Relaxed crystal structures

Y6AgS4 (Cmcm), relaxed in r2SCAN:
{"group": "Cmcm", "cell": {"a": 3.915, "b": 12.893, "c": 20.224}, "sites": [["Ag", "4c", 0, 0.1607, 0.25], ["Y", "4a", 0, 0, 0], ["Y", "4c", 0, 0.8365, 0.25], ["Y", "8f", 0, 0.2732, 0.086], ["Y", "8f", 0, 0.4532, 0.6616], ["S", "8f", 0, 0.0898, 0.622], ["S", "8f", 0, 0.3612, 0.5389]]}

Y3S2 (R-3m), relaxed in r2SCAN:
{"group": "R-3m", "cell": {"a": 3.83, "c": 28.496}, "sites": [["Y", "3a", 0, 0, 0], ["Y", "6c", 0, 0, 0.2172], ["S", "6c", 0, 0, 0.3906]]}

Y2Ag3 (I4/mmm), relaxed in r2SCAN:
{"group": "I4/mmm", "cell": {"a": 3.671, "c": 16.58}, "sites": [["Y", "4e", 0, 0, 0.3921], ["Ag", "2a", 0, 0, 0], ["Ag", "4e", 0, 0, 0.2073]]}

Y5S7 (C2/m), relaxed in r2SCAN:
{"group": "C2/m", "cell": {"a": 12.852, "b": 3.81, "c": 11.604, "beta": 104.66}, "sites": [["Y", "2a", 0, 0, 0], ["Y", "4i", 0.1118, 0, 0.4215], ["Y", "4i", 0.3005, 0, 0.1877], ["S", "2d", 0, 0.5, 0.5], ["S", "4i", 0.0418, 0, 0.7853], ["S", "4i", 0.2593, 0, 0.6469], ["S", "4i", 0.3412, 0, 0.9484]]}

Y2S (P4/nmm), relaxed in r2SCAN:
{"group": "P4/nmm", "origin": 2, "cell": {"a": 3.907, "c": 10.169}, "sites": [["Y", "2c", 0.25, 0.25, 0.1042], ["Y", "2c", 0.25, 0.25, 0.6425], ["S", "2c", 0.25, 0.25, 0.3748]]}

Ag2S (P212121), relaxed in r2SCAN:
{"group": "P2_12_12_1", "cell": {"a": 4.327, "b": 6.922, "c": 7.329}, "sites": [["Ag", "4a", 0.0104, 0.2264, 0.3576], ["Ag", "4a", 0.1538, 0.6115, 0.5451], ["S", "4a", 0.122, 0.9961, 0.6562]]}

Y2Ag7 (Cmcm), relaxed in r2SCAN:
{"group": "Cmcm", "cell": {"a": 9.397, "b": 5.433, "c": 14.087}, "sites": [["Y", "8f", 0, 0.1943, 0.114], ["Ag", "4c", 0, 0.681, 0.25], ["Ag", "8g", 0.2476, 0.9362, 0.25], ["Ag", "16h", 0.1608, 0.3121, 0.5748]]}

Y2Ag5 (Ibam), relaxed in r2SCAN:
{"group": "Ibam", "cell": {"a": 7.537, "b": 12.94, "c": 6.06}, "sites": [["Y", "8j", 0.1831, 0.3978, 0], ["Ag", "4a", 0, 0, 0.25], ["Ag", "8g", 0, 0.2206, 0.25], ["Ag", "8j", 0.222, 0.6345, 0]]}

Y3Ag (Pnma), relaxed in r2SCAN:
{"group": "Pnma", "cell": {"a": 6.992, "b": 9.898, "c": 6.729}, "sites": [["Y", "4c", 0.0109, 0.25, 0.1169], ["Y", "8d", 0.1997, 0.0547, 0.6994], ["Ag", "4c", 0.4235, 0.25, 0.963]]}

YAg2 (I4/mmm), relaxed in r2SCAN:
{"group": "I4/mmm", "cell": {"a": 3.715, "c": 9.226}, "sites": [["Y", "2a", 0, 0, 0], ["Ag", "4e", 0, 0, 0.3291]]}

Y4Ag (I4/m), relaxed in r2SCAN:
{"group": "I4/m", "cell": {"a": 9.008, "c": 3.664}, "sites": [["Y", "8h", 0.2313, 0.4227, 0], ["Ag", "2a", 0, 0, 0]]}
